Relaxed structures from a DFT study of gaseous GeF2; name: difluorogermylene

They can include metastable forms and fragments. An ion may have rearranged or come apart. Learned potentials proposed many of the starting structures.

The neutral form of GeF2 (2 F and 1 Ge atoms, singlet), relaxed in ωB97X-D3(BJ):
3
pbc="F F F"
Ge 0.322 0.645 0.273
F -1.263 -0.049 0.517
F 0.941 -0.596 -0.79

The cation of GeF2 (2 F and 1 Ge atoms, charge +1, doublet), relaxed in ωB97X-D3(BJ):
3
pbc="F F F"
Ge 0.268 0.488 0.177
F -1.298 0.123 0.662
F 1.03 -0.611 -0.84

The anion of GeF2 (2 F and 1 Ge atoms, charge -1, doublet), relaxed in ωB97X-D3(BJ):
3
pbc="F F F"
Ge 0.343 0.692 0.291
F -1.307 -0.075 0.546
F 0.964 -0.617 -0.838
